Relaxed structures: P63/mmc PdTe(10-10) on Pca21 ZrO2(110)

3 cells of PdTe(10-10) on 2 of ZrO2(110), with [1-21-3] along [1-10]; the film is strained by +4.2% and +0.0% in the plane and −2.6% along its normal. The learned potential PET-MAD placed the film on the substrate, for up to three pairs of terminations. DFT then relaxed up to 6 Å on each side of the interface, with the rest of the substrate held and the rest of the film rigid, and the same atoms of each slab alone.

The interface (80 O, 24 Pd, 24 Te and 40 Zr atoms), relaxed in r2SCAN+rVV10:
168
Lattice="0 7.3101 0 -10.1708 0 0 0 0 44.8" pbc="T T F"
O -8.956 3.359 6.537
O -3.87 3.359 6.537
O -6.729 0.464 6.569
O -1.644 0.464 6.569
O -6.319 3.262 6.744
O -1.233 3.262 6.744
Zr -5.152 1.582 7.018
Zr -0.067 1.582 7.018
Zr -10.133 4.946 6.985
Zr -5.048 4.946 6.985
O -9.315 6.869 7.079
O -4.23 6.869 7.079
O -6.858 5.369 7.899
O -1.773 5.369 7.899
Zr -7.617 3.383 8.322
Zr -2.532 3.383 8.322
Zr -7.601 7.21 8.335
Zr -2.515 7.21 8.335
O -8.891 1.692 8.646
O -3.805 1.692 8.646
O -6.326 1.618 8.767
O -1.24 1.618 8.767
O -9.399 4.556 8.759
O -4.314 4.556 8.759
O -8.907 6.861 10.14
O -3.821 6.861 10.14
O -6.909 3.972 10.188
O -1.823 3.972 10.188
O -6.36 6.755 10.303
O -1.275 6.755 10.303
Zr -10.14 1.262 10.454
Zr -5.055 1.262 10.454
Zr -5.103 5.088 10.598
Zr -0.018 5.088 10.598
O -9.458 3.098 11.054
O -4.373 3.098 11.054
O -6.919 1.59 11.505
O -1.833 1.59 11.505
Zr -7.62 6.93 12.017
Zr -2.534 6.93 12.017
Zr -7.62 3.395 12.142
Zr -2.534 3.395 12.142
O -8.899 5.247 12.269
O -3.814 5.247 12.269
O -9.462 0.697 12.364
O -4.376 0.697 12.364
O -6.357 5.114 12.396
O -1.271 5.114 12.396
O -6.919 0.184 13.847
O -1.833 0.184 13.847
O -8.899 3.077 13.814
O -3.814 3.077 13.814
O -6.357 2.944 13.942
O -1.271 2.944 13.942
Zr -10.163 4.796 14.068
Zr -5.077 4.796 14.068
Zr -10.163 1.261 14.193
Zr -5.077 1.261 14.193
O -9.462 6.601 14.705
O -4.376 6.601 14.705
O -6.919 5.098 15.157
O -1.833 5.098 15.157
Zr -7.62 3.129 15.669
Zr -2.534 3.129 15.669
Zr -7.62 6.904 15.794
Zr -2.534 6.904 15.794
O -8.899 1.446 15.921
O -3.814 1.446 15.921
O -6.357 1.312 16.049
O -1.271 1.312 16.049
O -9.462 4.205 16.016
O -4.376 4.205 16.016
O -6.919 3.693 17.499
O -1.833 3.693 17.499
O -8.899 6.585 17.466
O -3.814 6.585 17.466
O -6.357 6.452 17.594
O -1.271 6.452 17.594
Zr -10.163 0.994 17.72
Zr -5.077 0.994 17.72
Zr -10.163 4.769 17.845
Zr -5.077 4.769 17.845
O -9.462 2.799 18.357
O -4.376 2.799 18.357
O -6.907 1.292 18.809
O -1.82 1.293 18.822
Zr -7.634 6.623 19.287
Zr -2.55 6.625 19.294
Zr -7.613 3.11 19.417
Zr -2.534 3.12 19.435
O -8.893 4.961 19.546
O -3.826 4.962 19.563
O -9.425 0.414 19.661
O -4.343 0.432 19.701
O -6.348 4.821 19.73
O -1.279 4.812 19.701
O -8.889 2.819 21.065
O -6.822 7.095 21.117
O -1.754 7.094 21.133
O -1.277 2.639 21.194
O -6.361 2.697 21.214
O -3.795 2.861 21.174
Zr -5.107 4.528 21.435
Zr -10.166 0.987 21.49
Zr -0.001 4.507 21.479
Zr -5.091 1.015 21.573
O -9.392 6.306 21.989
O -4.321 6.276 22.062
O -1.813 4.758 22.577
O -6.771 4.823 22.759
Zr -2.481 2.751 22.907
Zr -7.726 2.85 22.87
O -8.848 1.149 22.989
Zr -7.61 6.746 22.951
Zr -2.507 6.734 22.973
O -3.738 1.122 23.097
O -6.394 1.06 23.285
O -1.286 1.066 23.307
O -9.362 3.895 23.268
O -4.293 3.791 23.444
Te -4.846 3.449 25.351
Te -1.591 5.502 25.628
Te -8.344 0.427 25.816
Pd -2.443 3.023 26.467
Pd -7.398 2.956 26.6
Pd -4.094 5.645 26.665
Pd -0.718 0.567 26.833
Pd -9.184 5.357 26.794
Pd -5.955 0.49 26.924
Te -3.329 0.723 27.689
Te -10.124 2.993 27.706
Te -6.635 5.335 27.728
Te -6.668 1.897 29.071
Te -3.306 4.312 29.057
Te -10.046 6.647 29.14
Pd -9.21 1.845 30.104
Pd -0.758 4.228 30.113
Pd -7.491 6.715 30.149
Pd -4.125 1.845 30.172
Pd -5.804 4.313 30.218
Pd -2.447 6.733 30.168
Te -1.586 1.838 31.338
Te -8.367 4.275 31.338
Te -4.976 6.711 31.338
Te -8.367 0.619 32.53
Te -4.976 3.055 32.53
Te -1.586 5.492 32.53
Pd -5.828 0.631 33.683
Pd -0.723 0.6 33.685
Pd -7.503 3.037 33.685
Pd -2.437 3.068 33.683
Pd -9.218 5.504 33.683
Pd -4.113 5.474 33.685
Te -3.277 0.612 34.77
Te -10.058 3.049 34.77
Te -6.667 5.486 34.77
Te -6.668 1.824 36.146
Te -3.278 4.261 36.146
Te -10.059 6.697 36.146
Pd -9.238 1.844 37.1
Pd -4.098 1.804 37.103
Pd -0.707 4.24 37.103
Pd -5.848 4.281 37.1
Pd -7.488 6.677 37.103
Pd -2.457 6.718 37.1
Te -1.585 1.824 38.265
Te -8.365 4.26 38.265
Te -4.975 6.697 38.265

The strained slab of P63/mmc PdTe(10-10) alone (24 Pd and 24 Te atoms), relaxed in r2SCAN+rVV10:
48
Lattice="0 7.3101 0 -10.1708 0 0 0 0 25.92" pbc="T T F"
Te -8.335 0.622 6.644
Te -4.944 3.058 6.644
Te -1.554 5.495 6.644
Pd -5.842 0.618 7.78
Pd -0.657 0.626 7.78
Pd -7.438 3.063 7.78
Pd -2.451 3.054 7.78
Pd -9.232 5.491 7.78
Pd -4.047 5.5 7.78
Te -3.25 0.622 8.73
Te -10.03 3.059 8.73
Te -6.64 5.495 8.73
Te -6.639 1.841 10.129
Te -3.249 4.278 10.129
Te -10.03 6.715 10.129
Pd -4.096 1.831 11.178
Pd -9.181 1.852 11.179
Pd -5.791 4.289 11.179
Pd -0.706 4.268 11.178
Pd -7.487 6.705 11.178
Pd -2.401 6.726 11.179
Te -1.553 1.842 12.364
Te -8.333 4.279 12.364
Te -4.943 6.715 12.364
Te -8.334 0.623 13.557
Te -4.943 3.059 13.557
Te -1.553 5.496 13.557
Pd -5.795 0.635 14.71
Pd -0.69 0.604 14.712
Pd -7.47 3.041 14.712
Pd -2.404 3.072 14.71
Pd -9.185 5.508 14.71
Pd -4.08 5.478 14.712
Te -3.244 0.616 15.796
Te -10.024 3.053 15.796
Te -6.634 5.49 15.796
Te -6.635 1.828 17.173
Te -3.245 4.265 17.173
Te -10.025 6.701 17.173
Pd -9.205 1.848 18.127
Pd -4.065 1.807 18.13
Pd -0.674 4.244 18.13
Pd -5.814 4.285 18.127
Pd -7.455 6.681 18.13
Pd -2.424 6.722 18.127
Te -1.552 1.827 19.292
Te -8.332 4.264 19.292
Te -4.942 6.701 19.292

The interface (80 O, 24 Pd, 24 Te and 40 Zr atoms), relaxed in r2SCAN+rVV10:
168
Lattice="0 7.3101 0 -10.1708 0 0 0 0 46.08" pbc="T T F"
O -7.349 5.507 6.813
O -2.263 5.507 6.813
Zr -7.817 3.627 7.58
Zr -2.732 3.627 7.58
O -6.318 1.583 7.683
O -1.233 1.583 7.683
O -8.8 1.667 7.701
O -3.714 1.667 7.701
Zr -7.548 7.285 7.744
Zr -2.463 7.285 7.744
O -9.598 4.38 7.844
O -4.513 4.38 7.844
O -8.927 6.842 9.2
O -3.842 6.842 9.2
Zr -10.154 1.344 9.318
Zr -5.069 1.344 9.318
O -7.006 4.057 9.283
O -1.921 4.057 9.283
O -6.351 6.774 9.376
O -1.265 6.774 9.376
Zr -10.163 5.056 9.639
Zr -5.078 5.056 9.639
O -9.506 3.089 10.162
O -4.421 3.089 10.162
O -6.958 1.618 10.527
O -1.873 1.618 10.527
Zr -7.651 6.98 11.116
Zr -2.566 6.98 11.116
Zr -7.636 3.383 11.245
Zr -2.551 3.383 11.245
O -9.47 0.701 11.422
O -4.384 0.701 11.422
O -8.896 5.254 11.352
O -3.811 5.254 11.352
O -6.359 5.104 11.468
O -1.274 5.104 11.468
O -6.919 0.184 12.917
O -1.833 0.184 12.917
O -8.899 3.077 12.884
O -3.814 3.077 12.884
O -6.357 2.944 13.012
O -1.271 2.944 13.012
Zr -10.163 4.796 13.138
Zr -5.077 4.796 13.138
Zr -10.163 1.261 13.263
Zr -5.077 1.261 13.263
O -9.462 6.601 13.775
O -4.376 6.601 13.775
O -6.919 5.098 14.228
O -1.833 5.098 14.228
Zr -7.62 3.129 14.74
Zr -2.534 3.129 14.74
Zr -7.62 6.904 14.865
Zr -2.534 6.904 14.865
O -8.899 1.446 14.991
O -3.814 1.446 14.991
O -6.357 1.312 15.119
O -1.271 1.312 15.119
O -9.462 4.205 15.086
O -4.376 4.205 15.086
O -8.899 6.585 16.536
O -3.814 6.585 16.536
O -6.919 3.693 16.569
O -1.833 3.693 16.569
O -6.357 6.452 16.664
O -1.271 6.452 16.664
Zr -10.163 0.994 16.791
Zr -5.077 0.994 16.791
Zr -10.163 4.769 16.915
Zr -5.077 4.769 16.915
O -9.462 2.799 17.428
O -4.376 2.799 17.428
O -6.919 1.297 17.88
O -1.833 1.297 17.88
Zr -7.62 6.637 18.392
Zr -2.534 6.637 18.392
Zr -7.62 3.102 18.517
Zr -2.534 3.102 18.517
O -8.899 4.954 18.643
O -3.814 4.954 18.643
O -9.462 0.403 18.738
O -4.376 0.403 18.738
O -6.357 4.821 18.771
O -1.271 4.821 18.771
O -8.903 2.783 20.182
O -3.814 2.788 20.19
O -6.934 7.211 20.233
O -1.853 7.203 20.223
O -6.351 2.644 20.3
O -1.269 2.642 20.321
Zr -5.09 4.503 20.426
Zr -0.004 4.506 20.409
Zr -0.016 0.935 20.544
Zr -5.09 0.956 20.545
O -9.514 6.287 21.114
O -4.424 6.298 21.1
O -6.965 4.801 21.451
O -1.87 4.798 21.499
Zr -7.623 2.849 22.035
Zr -2.518 2.853 22.067
Zr -7.602 6.577 22.249
O -8.907 1.126 22.286
O -3.815 1.146 22.296
Zr -2.567 6.562 22.261
O -9.509 3.887 22.361
O -4.397 3.882 22.402
O -1.291 1.024 22.456
O -6.375 1.085 22.452
O -1.799 3.448 23.841
O -7.039 3.559 23.804
O -6.292 6.227 23.811
Zr -10.133 0.555 23.932
Zr -5.027 0.592 23.942
O -1.204 6.195 23.875
O -8.904 6.301 23.939
O -3.785 6.311 23.892
Zr -5.253 4.307 24.133
Zr -0.118 4.452 24.053
O -9.519 2.432 24.719
O -4.822 2.396 24.849
Te -8.706 3.149 26.471
Te -1.749 0.961 26.562
Te -5.152 5.9 26.806
Pd -4.302 1.094 27.68
Pd -6.111 3.444 27.741
Pd -0.915 3.393 27.668
Pd -9.461 0.879 27.763
Pd -2.611 5.861 27.8
Pd -7.624 5.913 27.87
Te -3.426 3.443 28.729
Te -0.047 5.778 28.725
Te -6.888 1.073 28.788
Te -0.108 2.177 30.134
Te -6.9 4.58 30.083
Te -3.511 7.134 30.102
Pd -4.334 4.636 31.125
Pd -7.752 2.173 31.22
Pd -2.651 2.238 31.173
Pd -9.454 4.634 31.201
Pd -6.059 7.059 31.153
Pd -0.974 7.053 31.208
Te -5.197 2.202 32.364
Te -1.807 4.639 32.364
Te -8.588 7.076 32.364
Te -1.807 0.983 33.556
Te -8.588 3.42 33.556
Te -5.198 5.857 33.556
Pd -9.439 0.995 34.71
Pd -4.334 0.965 34.712
Pd -6.049 3.432 34.71
Pd -0.944 3.401 34.712
Pd -7.724 5.838 34.712
Pd -2.658 5.869 34.71
Te -6.888 0.977 35.796
Te -3.498 3.413 35.796
Te -0.108 5.85 35.796
Te -0.109 2.188 37.172
Te -6.889 4.625 37.172
Te -3.499 7.062 37.172
Pd -7.709 2.168 38.129
Pd -2.679 2.209 38.126
Pd -9.459 4.646 38.126
Pd -4.319 4.605 38.129
Pd -0.929 7.041 38.129
Pd -6.069 7.082 38.126
Te -5.196 2.188 39.291
Te -1.806 4.625 39.291
Te -8.586 7.061 39.291
